Relaxed crystal structures

Ni2GaGe3 (Pn-3m), relaxed in r2SCAN:
{"group": "Pn-3m", "origin": 2, "cell": {"a": 5.651}, "sites": [["Ni", "4b", 0, 0, 0], ["Ga", "2a", 0.25, 0.25, 0.25], ["Ge", "6d", 0.25, 0.75, 0.75]]}

Ni2CuGe3 (Cmmm), relaxed in r2SCAN:
{"group": "Cmmm", "cell": {"a": 5.094, "b": 8.533, "c": 3.976}, "sites": [["Ni", "4e", 0.25, 0.25, 0], ["Cu", "2a", 0, 0, 0], ["Ge", "2b", 0.5, 0, 0], ["Ge", "4j", 0, 0.1758, 0.5]]}

W2Ge3Si (P4mm), relaxed in r2SCAN:
{"group": "P4mm", "cell": {"a": 3.295, "c": 8.093}, "sites": [["W", "1a", 0, 0, 0], ["W", "1b", 0.5, 0.5, 0.4909], ["Si", "1b", 0.5, 0.5, 0.1576], ["Ge", "1a", 0, 0, 0.3262], ["Ge", "1a", 0, 0, 0.6551], ["Ge", "1b", 0.5, 0.5, 0.8352]]}

Ge3SbTe2 (P3m1), relaxed in r2SCAN:
{"group": "P3m1", "cell": {"a": 4.081, "c": 11.429}, "sites": [["Sb", "1a", 0, 0, 0], ["Ge", "1b", "1/3", "2/3", 0.1126], ["Te", "1c", "2/3", "1/3", 0.3354], ["Ge", "1a", 0, 0, 0.4644], ["Te", "1b", "1/3", "2/3", 0.6728], ["Ge", "1c", "2/3", "1/3", 0.8049]]}

KGe3Si2 (C2/m), relaxed in r2SCAN:
{"group": "C2/m", "cell": {"a": 10.539, "b": 4.454, "c": 11.514, "beta": 104.18}, "sites": [["K", "4i", 0.3521, 0, 0.2811], ["Si", "4i", 1.0001, 0, 0.1032], ["Si", "4i", 0.7677, 0, 0.0451], ["Ge", "4i", 0.6037, 0, 0.1625], ["Ge", "4i", 0.6685, 0, 0.39], ["Ge", "4i", 0.8927, 0, 0.5329]]}

KSn2Ge3 (C2/m), relaxed in r2SCAN:
{"group": "C2/m", "cell": {"a": 11.495, "b": 4.814, "c": 12.026, "beta": 103.6}, "sites": [["K", "4i", 0.3546, 0, 0.2798], ["Sn", "4i", 0.9996, 0, 0.1184], ["Ge", "4i", 0.7576, 0, 0.0438], ["Ge", "4i", 0.6122, 0, 0.1713], ["Ge", "4i", 0.675, 0, 0.385], ["Sn", "4i", 0.8904, 0, 0.5407]]}

CsSn2Ge3 (C2/m), relaxed in r2SCAN:
{"group": "C2/m", "cell": {"a": 11.688, "b": 4.869, "c": 12.369, "beta": 104.69}, "sites": [["Cs", "4i", 0.3578, 0, 0.2834], ["Sn", "4i", 0.9992, 0, 0.1144], ["Ge", "4i", 0.756, 0, 0.0417], ["Ge", "4i", 0.6139, 0, 0.1696], ["Ge", "4i", 0.6745, 0, 0.3847], ["Sn", "4i", 0.8891, 0, 0.5396]]}

RbSn2Ge3 (C2/m), relaxed in r2SCAN:
{"group": "C2/m", "cell": {"a": 11.569, "b": 4.842, "c": 12.146, "beta": 104.17}, "sites": [["Rb", "4i", 0.3561, 0, 0.2822], ["Sn", "4i", 0.9999, 0, 0.117], ["Ge", "4i", 0.7571, 0, 0.043], ["Ge", "4i", 0.613, 0, 0.1706], ["Ge", "4i", 0.6745, 0, 0.3852], ["Sn", "4i", 0.8901, 0, 0.5406]]}

KSn2Ge3 (Cmcm), relaxed in r2SCAN:
{"group": "Cmcm", "cell": {"a": 15.719, "b": 10.911, "c": 11.688}, "sites": [["K", "4a", 0, 0, 0], ["K", "8g", 0.1891, 0.3839, 0.25], ["Sn", "8f", 0, 0.3785, 0.0781], ["Sn", "16h", 0.1356, 0.7251, 0.0578], ["Ge", "4c", 0, 0.198, 0.25], ["Ge", "8g", 0.1303, 0.0602, 0.25], ["Ge", "8g", 0.08, 0.8384, 0.25], ["Ge", "16h", 0.214, 0.0951, 0.0631]]}

KSn2Ge3 (R-3m), relaxed in r2SCAN:
{"group": "R-3m", "cell": {"a": 11.903, "c": 36.229}, "sites": [["K", "9d", 0.5, 0, 0.5], ["K", "9e", 0.5, 0, 0], ["K", "6c", 0, 0, 0.4328], ["Sn", "36i", 0.721, 0.0346, 0.0713], ["Sn", "6c", 0, 0, 0.2213], ["Sn", "6c", 0, 0, 0.1403], ["Ge", "18h", 0.1265, 0.253, 0.1175], ["Ge", "18h", 0.2075, 0.415, 0.17], ["Ge", "18h", 0.1352, 0.2704, 0.2283], ["Ge", "18f", 0.2093, 0, 0]]}

KSn2Ge3 (Amm2), relaxed in r2SCAN:
{"group": "Amm2", "cell": {"a": 11.598, "b": 11.56, "c": 20.409}, "sites": [["K", "2a", 0, 0, 0.5], ["K", "4d", 0, 0.25, 0.2521], ["K", "4c", 0.2559, 0, 0.9966], ["K", "2b", 0.5, 0, 0.68], ["K", "2b", 0.5, 0, 0.4056], ["K", "2b", 0.5, 0, 0.2541], ["Sn", "4c", 0.1253, 0, 0.3333], ["Sn", "4c", 0.1241, 0, 0.6693], ["Sn", "8f", 0.3069, 0.3674, 0.0037], ["Sn", "8f", 0.315, 0.189, 0.1807], ["Sn", "8f", 0.3195, 0.1885, 0.8163], ["Ge", "2a", 0, 0, 0.1295], ["Ge", "2a", 0, 0, 0.8706], ["Ge", "4d", 0, 0.1872, 0.0626], ["Ge", "4d", 0, 0.1906, 0.9358], ["Ge", "4e", 0.5, 0.2272, 0.9986], ["Ge", "4e", 0.5, 0.1122, 0.1043], ["Ge", "4e", 0.5, 0.112, 0.8908], ["Ge", "4c", 0.1821, 0, 0.2031], ["Ge", "4c", 0.1846, 0, 0.7983], ["Ge", "8f", 0.1726, 0.3035, 0.1023], ["Ge", "8f", 0.18, 0.3037, 0.8994]]}
